Relaxed structures: Pm-3m PrMg(111) on R-3m Sr3V2O8(0001)

1 cell of PrMg(111) on 1 of Sr3V2O8(0001), with [1-10] along [1-210]; the film is strained by +0.9% and +0.9% in the plane and −0.3% along its normal. The learned potential PET-MAD placed the film on the substrate, for up to three pairs of terminations. DFT then relaxed up to 6 Å on each side of the interface, with the rest of the substrate held and the rest of the film rigid, and the same atoms of each slab alone.

The interface (6 Mg, 24 O, 6 Pr, 9 Sr and 6 V atoms), relaxed in r2SCAN+rVV10:
51
Lattice="5.5787 0 0 -2.7894 4.8313 0 0 0 46.08" pbc="T T F"
Sr 5.482 0.011 7.138
O 2.416 0.122 7.38
O 4.235 2.178 7.567
O 1.511 2.726 7.767
V 2.739 1.606 8.151
O -2.598 4.674 9.418
Sr -0.165 3.414 9.556
O 2.885 1.289 9.824
V 5.573 0.002 11.096
O -0.07 1.635 11.591
O 1.397 3.991 11.628
O -1.423 4.078 11.763
Sr 2.789 1.61 12.236
Sr 0 3.221 13.656
O 1.395 0.806 14.254
O 4.183 0.806 14.254
O 2.789 3.22 14.254
V 0 0 14.839
O 0 3.221 16.066
Sr 2.789 1.61 16.302
O 0 0 16.537
V 0 3.221 17.765
O 2.789 0.001 18.349
O 1.395 2.415 18.349
O 4.183 2.415 18.349
Sr 0 0 18.947
Sr 2.789 1.61 20.367
O 0.01 1.628 20.86
O -1.362 4.044 20.857
O 1.41 4.007 21.287
V -0.065 3.184 21.56
O 2.532 1.402 22.753
Sr 0.358 0.219 23.031
O -0.594 2.877 23.213
V 3.197 1.861 24.272
O 4.476 0.984 25.228
O 3.044 3.435 25.179
Sr 0.406 3.477 25.331
O 1.856 1.093 25.366
Mg 0.365 0.228 26.398
Pr 3.106 1.807 27.426
Mg 0.309 3.431 28.764
Pr 0.318 0.204 29.845
Mg 3.126 1.815 30.934
Pr 0.33 3.425 32.115
Mg 0.33 0.204 33.24
Pr 3.116 1.813 34.364
Mg 0.33 3.421 35.585
Pr 0.33 0.198 36.72
Mg 3.119 1.804 37.724
Pr 0.33 3.409 38.838

The strained slab of Pm-3m PrMg(111) alone (6 Mg and 6 Pr atoms), relaxed in r2SCAN+rVV10:
12
Lattice="5.5787 0 0 -2.7894 4.8313 0 0 0 25.6" pbc="T T F"
Mg 0.328 0.233 6.76
Pr 3.109 1.848 7.795
Mg 0.321 3.457 8.561
Pr 0.318 0.237 9.918
Mg 3.111 1.844 11.07
Pr 0.321 3.455 12.138
Mg 0.321 0.234 13.263
Pr 3.107 1.843 14.387
Mg 0.321 3.451 15.608
Pr 0.321 0.228 16.743
Mg 3.11 1.834 17.747
Pr 0.321 3.44 18.861

The interface (6 Mg, 24 O, 6 Pr, 9 Sr and 6 V atoms), relaxed in r2SCAN+rVV10:
51
Lattice="5.5787 0 0 -2.7894 4.8313 0 0 0 46.08" pbc="T T F"
Sr 5.482 0.011 6.814
O 2.416 0.122 7.055
O 4.235 2.178 7.243
O 1.511 2.726 7.443
V 2.739 1.606 7.826
O -2.598 4.674 9.093
Sr -0.165 3.414 9.231
O 2.885 1.289 9.499
V 5.573 0.002 10.772
O -0.07 1.635 11.267
O 1.397 3.991 11.304
O -1.423 4.078 11.439
Sr 2.789 1.61 11.911
Sr 0 3.221 13.331
O 1.395 0.806 13.93
O 4.183 0.806 13.93
O 2.789 3.22 13.93
V 0 0 14.514
O 0 3.221 15.741
Sr 2.789 1.61 15.977
O 0 0 16.213
V 0 3.221 17.44
O 2.789 0.001 18.025
O 1.395 2.415 18.025
O 4.183 2.415 18.025
Sr 0 0 18.623
Sr 2.789 1.61 20.043
O 1.365 4.013 20.533
O -0.019 1.6 20.636
O -1.42 4.03 20.727
V 0.01 3.214 21.195
O 3.019 1.595 22.496
Sr 2.575 4.803 22.687
O 0.281 3.239 22.875
V 2.759 1.587 24.187
O 1.328 0.763 24.728
O 2.769 3.196 24.84
O 4.119 0.784 24.911
Sr -0.076 3.19 25.177
Pr 2.739 4.8 26.772
Mg 2.733 1.576 28.15
Pr -0.037 3.174 29.258
Mg 2.752 4.785 30.312
Pr 2.735 1.572 31.509
Mg -0.06 3.185 32.59
Pr 2.73 4.796 33.715
Mg 2.73 1.572 34.846
Pr -0.063 3.181 35.971
Mg 2.729 4.783 37.307
Pr 2.729 1.561 38.209
Mg -0.057 3.172 39.126

The strained slab of Pm-3m PrMg(111) alone (6 Mg and 6 Pr atoms), relaxed in r2SCAN+rVV10:
12
Lattice="5.5787 0 0 -2.7894 4.8313 0 0 0 25.6" pbc="T T F"
Pr 2.766 4.779 6.817
Mg 2.758 1.563 7.86
Pr -0.017 3.163 8.957
Mg 2.776 4.77 10.094
Pr 2.764 1.555 11.212
Mg -0.026 3.164 12.332
Pr 2.763 4.774 13.457
Mg 2.763 1.551 14.588
Pr -0.03 3.159 15.713
Mg 2.762 4.761 17.049
Pr 2.763 1.539 17.951
Mg -0.024 3.151 18.868
